Relaxed structures from a DFT study of the gas-phase oxidative addition Pt(CH3)2(cod) + H2O → PtH(CH3)2(cod)(OH); cod: 1,5-cyclooctadiene

They can include metastable forms and fragments. Learned potentials proposed many of the starting structures.

A free molecule (10 C, 20 H, 1 O and 1 Pt atoms, singlet), relaxed in ωB97X-D3(BJ):
32
pbc="F F F"
Pt -0.836 -0.398 -0.319
C -1.644 -2.268 -0.431
H -2.738 -2.263 -0.33
H -1.362 -2.678 -1.412
H -1.224 -2.907 0.363
C -2.547 0.293 -1.204
H -3.396 0.335 -0.508
H -2.822 -0.361 -2.045
H -2.357 1.303 -1.601
C 1.31 -1.201 0.119
H 1.203 -2.221 -0.263
C 0.76 -0.919 1.345
H 0.251 -1.735 1.865
C 1.087 0.312 2.176
H 1.03 0.031 3.239
H 2.137 0.584 1.997
C 0.172 1.532 1.952
H -0.732 1.419 2.568
H 0.68 2.444 2.312
C -0.28 1.746 0.522
H -1.245 2.249 0.406
C 0.484 1.568 -0.598
H 0.065 1.874 -1.56
C 1.955 1.191 -0.599
H 2.421 1.668 -1.473
H 2.437 1.639 0.282
C 2.242 -0.321 -0.679
H 3.283 -0.521 -0.368
H 2.137 -0.637 -1.724
H -1.619 -0.308 1.035
O -0.048 -0.639 -2.248
H -0.802 -0.811 -2.82
